Relaxed crystal structures

Ba2NiTe3O12 (R-3m), relaxed in r2SCAN+U:
{"group": "R-3m", "cell": {"a": 7.278, "c": 16.966}, "sites": [["Ba", "6c", 0, 0, 0.356], ["Ni", "3a", 0, 0, 0], ["Te", "9d", 0.5, 0, 0.5], ["O", "18h", 0.1315, 0.8685, 0.1904], ["O", "18h", 0.1406, 0.8594, 0.9409]]}

CuNiGeO4 (Imma), relaxed in r2SCAN+U:
{"group": "Imma", "cell": {"a": 5.697, "b": 5.751, "c": 8.669}, "sites": [["Cu", "4a", 0, 0, 0], ["Ni", "4d", 0.25, 0.25, 0.75], ["Ge", "4e", 0, 0.25, 0.3836], ["O", "8h", 0, 0.001, 0.2675], ["O", "8i", 0.24, 0.25, 0.9957]]}

Mg4NiMn3O8 (C222), relaxed in r2SCAN+U:
{"group": "C222", "cell": {"a": 8.613, "b": 6.072, "c": 6.074}, "sites": [["Ni", "2a", 0, 0, 0], ["Mn", "2c", 0.5, 0, 0.5], ["Mn", "4k", 0.25, 0.25, 0.2486], ["Mg", "2b", 0, 0.5, 0], ["Mg", "2d", 0, 0, 0.5], ["Mg", "4k", 0.25, 0.25, 0.7536], ["O", "4e", 0.2535, 0, 0], ["O", "4f", 0.2428, 0, 0.5], ["O", "8l", 0.9907, 0.247, 0.2454]]}

Mg3Ni2Mn3O8 (C222), relaxed in r2SCAN+U:
{"group": "C222", "cell": {"a": 8.594, "b": 6.066, "c": 6.073}, "sites": [["Ni", "2b", 0, 0.5, 0], ["Ni", "2d", 0, 0, 0.5], ["Mn", "2c", 0.5, 0, 0.5], ["Mn", "4k", 0.25, 0.25, 0.2494], ["Mg", "2a", 0, 0, 0], ["Mg", "4k", 0.25, 0.25, 0.7524], ["O", "4e", 0.2518, 0, 0], ["O", "4f", 0.2436, 0, 0.5], ["O", "8l", 0.9906, 0.2449, 0.2433]]}

Mg7Ni2Mn7O16 (P-42m), relaxed in r2SCAN+U:
{"group": "P-42m", "cell": {"a": 6.092, "c": 8.653}, "sites": [["Ni", "1a", 0, 0, 0], ["Ni", "1b", 0.5, 0.5, 0.5], ["Mn", "1d", 0.5, 0.5, 0], ["Mn", "2f", 0.5, 0, 0.5], ["Mn", "4n", 0.2495, 0.2495, 0.2495], ["Mg", "1c", 0, 0, 0.5], ["Mg", "2e", 0.5, 0, 0], ["Mg", "4n", 0.2487, 0.2487, 0.7516], ["O", "2g", 0, 0, 0.2537], ["O", "2h", 0.5, 0.5, 0.2561], ["O", "4m", 0, 0.5, 0.2403], ["O", "4n", 0.2466, 0.2466, 0.9913], ["O", "4n", 0.2482, 0.2482, 0.5108]]}

Cd3Ni2Mn3O8 (C222), relaxed in r2SCAN+U:
{"group": "C222", "cell": {"a": 9.005, "b": 6.355, "c": 6.353}, "sites": [["Ni", "2b", 0, 0.5, 0], ["Ni", "2d", 0, 0, 0.5], ["Mn", "2c", 0.5, 0, 0.5], ["Mn", "4k", 0.25, 0.25, 0.2532], ["Cd", "2a", 0, 0, 0], ["Cd", "4k", 0.25, 0.25, 0.7494], ["O", "4e", 0.271, 0, 0], ["O", "4f", 0.2326, 0, 0.5], ["O", "8l", 0.0103, 0.2563, 0.2582]]}

Mg4NiMn3O8 (C222), relaxed in HSE06:
{"group": "C222", "cell": {"a": 8.6, "b": 6.067, "c": 6.062}, "sites": [["Ni", "2b", 0, 0.5, 0], ["Mn", "2c", 0.5, 0, 0.5], ["Mn", "4k", 0.25, 0.25, 0.2488], ["Mg", "2a", 0, 0, 0], ["Mg", "2d", 0, 0, 0.5], ["Mg", "4k", 0.25, 0.25, 0.7535], ["O", "4e", 0.2518, 0, 0], ["O", "4f", 0.2425, 0, 0.5], ["O", "8l", 0.9909, 0.2442, 0.2443]]}

Mg4NiMn3O8 (R-3m), relaxed in r2SCAN+U:
{"group": "R-3m", "cell": {"a": 6.061, "c": 14.966}, "sites": [["Ni", "3a", 0, 0, 0], ["Mn", "9e", 0.5, 0, 0], ["Mg", "3b", 0, 0, 0.5], ["Mg", "9d", 0.5, 0, 0.5], ["O", "6c", 0, 0, 0.2445], ["O", "18h", 0.5028, 0.4972, 0.246]]}

Mg4NiMn3O8 (C2/m), relaxed in r2SCAN+U:
{"group": "C2/m", "cell": {"a": 10.496, "b": 6.072, "c": 6.083, "beta": 125.13}, "sites": [["Mg", "2a", 0, 0, 0], ["Mn", "2b", 0, 0.5, 0], ["Mn", "4e", 0.25, 0.25, 0], ["Ni", "2c", 0, 0, 0.5], ["Mg", "2d", 0, 0.5, 0.5], ["Mg", "4f", 0.25, 0.25, 0.5], ["O", "4i", 0.2501, 0, 0.2595], ["O", "4i", 0.7536, 0, 0.2655], ["O", "8j", 0.5055, 0.2529, 0.2584]]}
